Relaxed structures: RaSr2PdO5

In RaSr2PdO5, a fraction x of the Pd atoms was replaced by Ni. Every composition used one cell of 18 atoms with 2 of these sites, and the atoms and the lattice relaxed.

RaSr2PdO5 (Immm), relaxed in PBEsol (VASP):
{"group": "Immm", "cell": {"a": 3.965, "b": 5.966, "c": 11.639}, "sites": [["O", "2d", 0, 0.5, 0], ["O", "8l", 0, 0.2326, 0.3712], ["Pd", "2c", 0, 0, 0.5], ["Ra", "2a", 0, 0, 0], ["Sr", "4j", 0, 0.5, 0.2114]]}

RaSr2NiO5 (Immm), spin-polarized, relaxed in PBEsol (VASP):
{"group": "Immm", "cell": {"a": 3.854, "b": 5.909, "c": 11.417}, "sites": [["Ni", "2c", 0, 0, 0.5], ["O", "2d", 0, 0.5, 0], ["O", "8l", 0, 0.2252, 0.3764], ["Ra", "2a", 0, 0, 0], ["Sr", "4j", 0, 0.5, 0.2111]]}
